Relaxed structures: I41/amd MoB(001) on Pnma BiF3(010)

6 cells of MoB(001) on 2 of BiF3(010), with [1-10] along [001]; the film is strained by +2.6% and −0.8% in the plane and −0.5% along its normal. The learned potential PET-MAD placed the film on the substrate, for up to three pairs of terminations. DFT then relaxed up to 6 Å on each side of the interface, with the rest of the substrate held and the rest of the film rigid, and the same atoms of each slab alone.

The interface (36 B, 24 Bi, 72 F and 36 Mo atoms), relaxed in r2SCAN+rVV10:
168
Lattice="4.3694 0 0 0 13.5612 0 0 0 48" pbc="T T F"
F 3.867 1.042 7.179
F 2.676 4.439 7.181
F 3.867 7.823 7.179
F 2.676 11.22 7.181
F 1.877 0.024 8.523
Bi 2.583 2.595 8.466
F 0.305 3.41 8.518
Bi 3.962 5.985 8.46
F 1.877 6.805 8.523
Bi 2.583 9.376 8.466
F 0.305 10.19 8.518
Bi 3.962 12.766 8.46
F 3.914 1.081 9.806
F 2.639 4.474 9.803
F 3.914 7.862 9.806
F 2.639 11.254 9.803
F 1.773 2.291 10.774
F 0.413 5.68 10.779
F 1.773 9.072 10.774
F 0.413 12.46 10.779
Bi 0.294 0.844 12.076
F 4.074 3.293 12.083
Bi 1.883 4.236 12.078
F 2.485 6.684 12.084
Bi 0.294 7.625 12.076
F 4.074 10.074 12.083
Bi 1.883 11.017 12.078
F 2.485 13.465 12.084
F 1.758 2.28 13.392
F 0.427 5.67 13.392
F 1.758 9.06 13.392
F 0.427 12.45 13.392
F 3.943 1.111 14.364
F 2.611 4.501 14.364
F 3.943 7.891 14.364
F 2.611 11.282 14.364
F 1.885 0.097 15.665
Bi 2.48 2.506 15.665
F 0.3 3.488 15.665
Bi 4.074 5.897 15.665
F 1.885 6.878 15.665
Bi 2.48 9.287 15.665
F 0.3 10.268 15.665
Bi 4.074 12.677 15.665
F 3.943 1.111 16.965
F 2.611 4.501 16.965
F 3.943 7.891 16.965
F 2.611 11.282 16.965
F 1.758 2.28 17.937
F 0.427 5.67 17.937
F 1.758 9.06 17.937
F 0.427 12.45 17.937
Bi 0.295 0.884 19.238
F 4.069 3.293 19.238
Bi 1.89 4.274 19.238
F 2.485 6.683 19.238
Bi 0.295 7.664 19.238
F 4.069 10.074 19.238
Bi 1.89 11.055 19.238
F 2.485 13.464 19.238
F 1.758 2.28 20.538
F 0.427 5.67 20.538
F 1.758 9.06 20.538
F 0.427 12.45 20.538
F 3.943 1.111 21.51
F 2.611 4.501 21.51
F 3.943 7.891 21.51
F 2.611 11.282 21.51
F 1.9 6.861 22.737
Bi 2.526 9.304 22.68
F 0.269 10.191 22.745
F 1.863 0.098 22.772
Bi 3.997 5.85 22.803
Bi 2.491 2.433 22.909
F 0.193 3.496 22.903
Bi 4.177 12.749 22.897
F 3.87 1.058 24.059
F 2.472 4.625 24.122
F 3.859 7.911 24.098
F 2.54 11.2 24.052
F 1.67 2.373 25.113
F 0.568 12.368 25.051
F 0.221 5.841 25.345
F 1.676 8.363 25.632
F 4.1 9.979 25.75
Bi 1.87 11.039 26.196
F 3.769 3.25 26.309
Bi 1.808 4.162 26.309
Bi 4.009 7.812 26.392
F 2.801 12.921 26.457
Bi 4.332 0.759 27.544
F 3.231 5.316 27.891
F 1.18 7.361 27.944
F 0.735 11.981 27.912
F 1.227 2.829 27.983
F 3.168 9.575 27.966
B 1.078 0.638 29.835
B 3.268 2.902 29.836
B 1.066 5.162 29.855
B 3.242 7.418 29.876
B 1.027 9.677 29.857
B 3.195 11.943 29.856
Mo 3.248 5.17 30.048
Mo 3.245 0.657 30.117
Mo 1.084 2.921 30.136
Mo 1.058 7.416 30.091
Mo 3.212 9.671 30.08
Mo 1.01 11.92 30.105
Mo 1.037 0.632 32.041
Mo 3.236 2.909 32.048
Mo 1.053 5.154 32.047
Mo 1.039 9.679 32.048
Mo 3.23 7.412 32.052
Mo 3.223 11.921 32.053
B 3.227 0.634 32.684
B 1.05 2.896 32.701
B 3.235 5.156 32.689
B 1.044 7.416 32.687
B 3.225 9.671 32.691
B 1.038 11.932 32.696
B 2.137 1.759 33.74
B 4.323 4.029 33.75
B 2.136 6.282 33.746
B 4.32 8.543 33.746
B 4.316 13.065 33.744
B 2.133 10.803 33.752
Mo 4.321 1.76 34.458
Mo 2.137 4.024 34.463
Mo 4.321 6.285 34.461
Mo 2.135 8.543 34.46
Mo 4.318 10.801 34.464
Mo 2.132 13.064 34.462
Mo 2.135 1.763 36.224
Mo 4.319 4.023 36.224
Mo 2.135 6.283 36.224
Mo 4.319 8.543 36.224
Mo 2.135 10.803 36.224
Mo 4.319 13.064 36.224
B 4.319 1.761 36.917
B 2.134 4.021 36.917
B 4.319 6.281 36.917
B 2.134 8.541 36.917
B 4.319 10.802 36.917
B 2.134 13.062 36.917
B 3.226 0.63 37.99
B 1.042 2.89 37.99
B 3.226 5.151 37.99
B 1.042 7.411 37.99
B 3.226 9.671 37.99
B 1.042 11.931 37.99
Mo 1.043 0.63 38.614
Mo 3.228 2.891 38.614
Mo 1.043 5.151 38.614
Mo 3.228 7.411 38.614
Mo 1.043 9.671 38.614
Mo 3.228 11.931 38.614
Mo 3.229 0.636 40.506
Mo 1.044 2.896 40.506
Mo 3.229 5.156 40.506
Mo 1.044 7.416 40.506
Mo 3.229 9.676 40.506
Mo 1.044 11.937 40.506
B 1.044 0.637 40.834
B 3.229 2.897 40.834
B 1.044 5.157 40.834
B 3.229 7.417 40.834
B 1.044 9.678 40.834
B 3.229 11.938 40.834

The strained slab of I41/amd MoB(001) alone (36 B and 36 Mo atoms), relaxed in r2SCAN+rVV10:
72
Lattice="4.3694 0 0 0 13.5612 0 0 0 24" pbc="T T F"
B 0.733 0.076 6.447
B 2.918 2.336 6.447
B 0.733 4.597 6.447
B 2.918 6.857 6.447
B 0.733 9.117 6.447
B 2.918 11.377 6.447
Mo 2.918 0.076 6.86
Mo 0.733 2.337 6.86
Mo 2.918 4.597 6.86
Mo 0.733 6.857 6.86
Mo 2.918 9.117 6.86
Mo 0.733 11.377 6.86
Mo 0.733 0.076 8.698
Mo 2.918 2.337 8.698
Mo 0.733 4.597 8.698
Mo 2.918 6.857 8.698
Mo 0.733 9.117 8.698
Mo 2.918 11.377 8.698
B 2.918 0.076 9.371
B 0.733 2.337 9.371
B 2.918 4.597 9.371
B 0.733 6.857 9.371
B 2.918 9.117 9.371
B 0.733 11.377 9.371
B 1.826 1.206 10.41
B 4.01 3.467 10.41
B 1.826 5.727 10.41
B 4.01 7.987 10.41
B 1.826 10.247 10.41
B 4.01 12.507 10.41
Mo 4.01 1.206 11.111
Mo 1.826 3.467 11.111
Mo 4.01 5.727 11.111
Mo 1.826 7.987 11.111
Mo 4.01 10.247 11.111
Mo 1.826 12.507 11.111
Mo 1.826 1.206 12.885
Mo 4.011 3.467 12.885
Mo 1.826 5.727 12.885
Mo 4.011 7.987 12.885
Mo 1.826 10.247 12.885
Mo 4.011 12.508 12.885
B 4.01 1.205 13.578
B 1.825 3.465 13.578
B 4.01 5.725 13.578
B 1.825 7.985 13.578
B 4.01 10.245 13.578
B 1.825 12.506 13.578
B 2.918 0.074 14.652
B 0.733 2.334 14.652
B 2.918 4.595 14.652
B 0.733 6.855 14.652
B 2.918 9.115 14.652
B 0.733 11.375 14.652
Mo 0.734 0.074 15.275
Mo 2.919 2.335 15.275
Mo 0.734 4.595 15.275
Mo 2.919 6.855 15.275
Mo 0.734 9.115 15.275
Mo 2.919 11.375 15.275
Mo 2.92 0.08 17.167
Mo 0.735 2.34 17.167
Mo 2.92 4.6 17.167
Mo 0.735 6.86 17.167
Mo 2.92 9.12 17.167
Mo 0.735 11.381 17.167
B 0.736 0.081 17.495
B 2.92 2.341 17.495
B 0.736 4.601 17.495
B 2.92 6.861 17.495
B 0.736 9.121 17.495
B 2.92 11.382 17.495
